Relaxed structures from a DFT study of one Mg atom on free-standing monolayer h-BN with a four-atom hole (one N and its three neighbours) whose 6 rim atoms each carry one H

They can include metastable forms and reference structures, such as a clean host or a free molecule. Learned potentials proposed many of the starting structures, and made any amorphous part.

A slab (B33H6MgN35), relaxed in r2SCAN+rVV10:
75
Lattice="14.9964 0 0 -7.4982 12.9873 0 0 0 14" pbc="T T F"
H 1.256 1.423 4.905
H 13.698 1.306 5.312
N 1.246 2.346 5.306
N -1.275 2.281 5.565
B -0.017 2.972 5.578
B 2.501 2.928 5.714
N 3.731 2.168 5.879
N -0.009 4.364 5.947
B 3.748 0.721 6.022
B 4.986 2.884 6.036
B 12.489 2.895 5.987
N 2.497 4.348 5.982
B 1.246 5.069 6.039
H 7.945 11.269 6.018
B 6.247 0.718 6.106
N 6.24 2.163 6.109
N 4.993 4.328 6.133
N 12.491 4.332 6.141
B -1.26 5.061 6.115
B 3.744 5.054 6.144
N -2.498 12.983 6.071
B 8.744 0.715 6.249
N 11.267 2.147 6.233
N 8.748 2.159 6.24
B 7.494 2.881 6.201
B 10.006 2.873 6.247
N -1.257 6.494 6.248
N 1.243 6.497 6.21
N -6.194 10.779 6.206
N -3.731 10.802 6.227
N -1.25 10.818 6.231
B -4.975 11.517 6.194
B -2.496 11.539 6.178
B -0.005 11.54 6.239
N -4.95 12.941 6.156
N -0.003 12.983 6.182
H 1.69 0.446 6.335
N 7.492 4.324 6.26
N 9.995 4.32 6.266
B 6.241 5.046 6.267
B 8.742 5.044 6.312
B 11.243 5.045 6.269
N 3.741 6.488 6.291
N 11.242 6.485 6.348
B -2.506 7.209 6.313
B -0.008 7.215 6.255
B 2.491 7.211 6.298
N -2.502 8.648 6.313
N -0.008 8.654 6.299
B -3.75 9.365 6.313
B -1.256 9.375 6.282
B 1.239 9.375 6.338
N 1.238 10.817 6.325
N 6.24 6.486 6.403
N 8.738 6.488 6.399
B 4.987 7.205 6.412
B 9.992 7.205 6.401
N 2.484 8.648 6.386
N 9.994 8.646 6.407
B 8.74 9.366 6.412
B 2.481 11.537 6.422
N 2.489 12.981 6.369
B 11.237 0.714 6.479
B 7.487 7.214 6.47
B 3.727 9.363 6.517
N 4.976 8.639 6.558
N 7.483 8.661 6.591
N 3.712 10.803 6.576
B 6.215 9.353 6.768
B 4.927 11.513 6.881
N 4.901 12.947 6.859
H 13.236 0.468 7.104
N 6.109 10.742 7.129
H 6.924 11.208 7.492
Mg 0.503 2.163 9.095

A slab (B33H6MgN35), relaxed in r2SCAN+rVV10:
75
Lattice="14.9964 0 0 -7.4982 12.9873 0 0 0 14" pbc="T T F"
H 1.263 1.355 4.928
H 13.706 1.259 5.304
N 1.252 2.295 5.288
N -1.268 2.24 5.534
B -0.011 2.93 5.533
B 2.506 2.891 5.674
N 3.736 2.136 5.854
B 12.495 2.862 5.938
N -0.004 4.332 5.863
N 2.503 4.318 5.902
B 1.251 5.039 5.942
B 3.754 0.694 6.022
B 6.253 0.69 6.049
B 4.992 2.855 5.986
B -1.254 5.031 6.025
N -2.493 12.955 6.037
N 6.247 2.135 6.054
B 7.5 2.853 6.141
N 4.999 4.299 6.064
N 12.496 4.302 6.069
B 3.751 5.025 6.058
N -1.252 6.466 6.14
N 1.249 6.47 6.089
B -0.002 7.186 6.135
N -1.244 10.789 6.148
H 7.952 11.255 6.096
B -2.489 11.511 6.134
B 0.001 11.512 6.146
N 0.003 12.955 6.104
B 8.75 0.687 6.175
N 8.754 2.131 6.177
N 11.272 2.117 6.188
B 10.011 2.845 6.191
N 7.498 4.296 6.199
N 10.001 4.291 6.207
B 6.247 5.018 6.199
B 11.249 5.017 6.199
N 3.747 6.461 6.187
B -2.5 7.18 6.224
B 2.497 7.183 6.18
N -2.497 8.62 6.232
N -0.003 8.626 6.176
B -1.251 9.346 6.184
B 1.245 9.346 6.216
N -3.724 10.775 6.213
N 1.244 10.788 6.214
B -4.966 11.494 6.23
N -4.939 12.918 6.207
B 8.748 5.016 6.254
N 6.245 6.458 6.336
N 8.744 6.46 6.349
N 11.248 6.457 6.275
B 4.992 7.177 6.328
N 2.491 8.621 6.264
B -3.744 9.337 6.273
N -6.186 10.759 6.263
B 2.486 11.507 6.33
N 2.494 12.951 6.294
H 1.706 0.427 6.408
B 11.239 0.684 6.43
B 7.492 7.185 6.425
B 9.998 7.177 6.35
N 10 8.618 6.379
B 3.731 9.334 6.42
B 8.746 9.339 6.418
N 4.98 8.61 6.48
N 3.715 10.773 6.492
N 7.486 8.631 6.572
B 6.214 9.32 6.733
B 4.921 11.479 6.838
N 4.896 12.914 6.83
H 13.224 0.433 7.098
N 6.095 10.704 7.114
H 6.895 11.162 7.52
Mg 0.439 2.218 9.072

A slab (B33H6MgN35), relaxed in r2SCAN+rVV10:
75
Lattice="14.9964 0 0 -7.4982 12.9873 0 0 0 14" pbc="T T F"
Mg 5.909 11.509 4.929
H 1.262 1.403 6.486
H 13.717 1.293 6.887
N 1.258 2.328 6.884
N -1.256 2.265 7.156
B -0.001 2.96 7.152
B 2.516 2.919 7.265
N 3.748 2.162 7.431
N 2.513 4.343 7.511
N 0.007 4.358 7.495
B 3.765 0.719 7.591
B 6.263 0.714 7.648
N 6.257 2.159 7.647
B 5.003 2.88 7.572
B 12.506 2.887 7.555
B 1.261 5.063 7.569
H 7.965 11.273 7.606
N -2.482 12.98 7.627
B 7.51 2.877 7.737
N -2.49 4.327 7.691
N 5.009 4.324 7.656
B 3.76 5.05 7.663
B -1.243 5.055 7.656
N 1.259 6.494 7.724
B -2.479 11.536 7.732
N 0.013 12.979 7.719
B 8.759 0.712 7.79
N 11.282 2.141 7.797
N 8.764 2.155 7.782
B 10.021 2.869 7.796
N 7.508 4.32 7.791
N 10.011 4.316 7.809
B 6.258 5.042 7.791
B 8.759 5.04 7.848
B 11.259 5.041 7.812
N -1.241 6.49 7.775
N 3.757 6.486 7.801
B -2.489 7.205 7.846
B 0.008 7.211 7.773
B 2.507 7.207 7.809
N -2.486 8.645 7.85
N 0.008 8.651 7.816
B -1.24 9.371 7.812
N -6.177 10.781 7.806
N -3.714 10.8 7.797
N -1.234 10.814 7.768
B -4.957 11.517 7.785
B 0.011 11.537 7.771
N -4.93 12.941 7.756
H 1.71 0.45 7.924
N -3.738 6.481 7.886
N 6.256 6.483 7.926
N 8.754 6.485 7.937
B 5.003 7.201 7.931
B 10.008 7.202 7.945
N 2.501 8.645 7.899
B -3.734 9.362 7.868
B 1.255 9.37 7.855
N 1.254 10.813 7.85
N 2.503 12.976 7.918
B 11.249 0.71 8.047
B 7.503 7.21 8.006
N -4.986 8.643 7.963
B 3.741 9.359 8.045
B 8.756 9.364 7.982
B 2.496 11.533 7.962
N 4.991 8.635 8.087
N 7.497 8.657 8.142
N 3.726 10.799 8.123
B 6.228 9.346 8.319
B 4.935 11.506 8.454
N 4.906 12.94 8.452
H 13.243 0.462 8.681
N 6.115 10.73 8.705
H 6.932 11.189 9.071

A slab (B33H6MgN35), relaxed in r2SCAN+rVV10:
75
Lattice="14.9964 0 0 -7.4982 12.9873 0 0 0 14" pbc="T T F"
H 1.275 1.382 4.918
H 13.717 1.276 5.311
N 1.264 2.315 5.295
N -1.257 2.255 5.549
B 0.001 2.947 5.551
B 2.518 2.905 5.692
N 3.748 2.148 5.871
N 0.008 4.345 5.895
N 2.515 4.33 5.936
B 3.765 0.704 6.033
B 5.004 2.866 6.017
B 12.507 2.874 5.963
B 1.263 5.051 5.983
B 6.264 0.7 6.091
N 6.258 2.145 6.092
N -2.489 4.314 6.102
N 5.011 4.31 6.104
B -1.242 5.042 6.063
B 3.762 5.036 6.102
N 1.261 6.48 6.145
H 7.962 11.258 6.092
N -2.481 12.966 6.069
B 8.762 0.697 6.226
N 8.766 2.141 6.22
N 11.285 2.128 6.217
B 7.511 2.863 6.182
B 10.024 2.855 6.228
N 7.51 4.306 6.242
N 10.013 4.301 6.245
B 6.259 5.028 6.245
B 11.261 5.027 6.239
N -1.24 6.476 6.19
N 3.759 6.471 6.245
B 0.009 7.197 6.194
B 2.509 7.193 6.242
N 0.009 8.636 6.244
B -1.239 9.357 6.245
N -3.714 10.785 6.243
N -1.233 10.8 6.206
B -4.957 11.502 6.236
B -2.478 11.522 6.174
B 0.013 11.522 6.208
N -4.931 12.927 6.197
N 0.014 12.965 6.158
B 8.76 5.026 6.297
N 11.26 6.467 6.321
B -2.488 7.19 6.274
N -2.485 8.63 6.286
N 2.502 8.63 6.336
B -3.733 9.348 6.315
B 1.256 9.356 6.288
N -6.176 10.766 6.268
N 1.256 10.798 6.284
N 2.506 12.962 6.347
H 1.711 0.435 6.382
N 6.257 6.467 6.387
N 8.756 6.469 6.394
B 5.004 7.187 6.385
B 10.01 7.187 6.394
N 10.012 8.628 6.418
B 8.757 9.348 6.446
B 2.498 11.518 6.393
B 11.253 0.695 6.466
B 7.504 7.195 6.47
N 4.992 8.62 6.54
B 3.743 9.344 6.486
N 7.499 8.641 6.611
N 3.727 10.784 6.554
B 6.228 9.331 6.777
B 4.938 11.492 6.88
N 4.914 12.927 6.858
H 13.246 0.447 7.112
N 6.114 10.718 7.149
H 6.92 11.18 7.537
Mg 0.473 2.178 9.082

A slab (B33H6MgN35), relaxed in r2SCAN+rVV10:
75
Lattice="14.9964 0 0 -7.4982 12.9873 0 0 0 14" pbc="T T F"
H 13.73 1.391 4.915
H 1.289 1.283 5.309
N -1.254 2.322 5.297
N 1.266 2.261 5.55
B 0.008 2.952 5.556
B 12.487 2.911 5.694
N 11.257 2.154 5.866
N 0 4.349 5.906
N 12.491 4.334 5.944
B 11.24 0.709 6.017
B 2.498 2.879 5.964
B 10.001 2.871 6.012
B -1.254 5.055 5.993
H 7.043 11.263 6.036
N 2.489 12.971 6.049
B 8.741 0.705 6.077
N 8.747 2.15 6.084
N 2.497 4.319 6.105
N 9.995 4.315 6.1
B 1.251 5.047 6.07
B 11.243 5.041 6.103
B 2.486 11.526 6.148
N -0.006 12.971 6.146
B 6.244 0.703 6.217
N 3.721 2.134 6.213
N 6.24 2.146 6.213
B 4.982 2.861 6.221
B 7.494 2.868 6.173
N 4.992 4.307 6.236
N 7.495 4.311 6.23
B 3.745 5.032 6.232
B 8.746 5.033 6.233
N -1.252 6.485 6.154
N 1.248 6.481 6.193
N 11.247 6.476 6.241
B -2.5 7.198 6.243
B -0.001 7.202 6.197
N -0.001 8.642 6.239
B 1.247 9.362 6.23
N 1.241 10.805 6.186
N 3.722 10.79 6.205
N 6.184 10.77 6.214
B -0.004 11.528 6.194
B 4.965 11.507 6.196
N 4.939 12.931 6.173
B 6.245 5.031 6.281
N 3.746 6.473 6.306
B 2.497 7.196 6.263
N -2.493 8.636 6.33
N 2.493 8.635 6.264
B -1.248 9.362 6.281
B 3.741 9.353 6.28
N -1.247 10.804 6.274
N -2.497 12.967 6.337
H 13.293 0.437 6.366
N 6.249 6.475 6.366
N 8.748 6.473 6.366
B 4.995 7.193 6.366
B 7.501 7.201 6.439
B 10.001 7.192 6.369
N 4.993 8.633 6.377
B 6.248 9.354 6.398
B -2.49 11.523 6.381
B 3.753 0.701 6.458
N 10.012 8.626 6.517
B -3.735 9.35 6.47
N -3.72 10.79 6.537
N 7.506 8.648 6.569
B 8.775 9.338 6.743
N -4.905 12.932 6.847
B -4.931 11.498 6.859
H 1.759 0.453 7.102
N -6.111 10.725 7.114
H 8.076 11.187 7.494
Mg -0.424 2.316 9.085
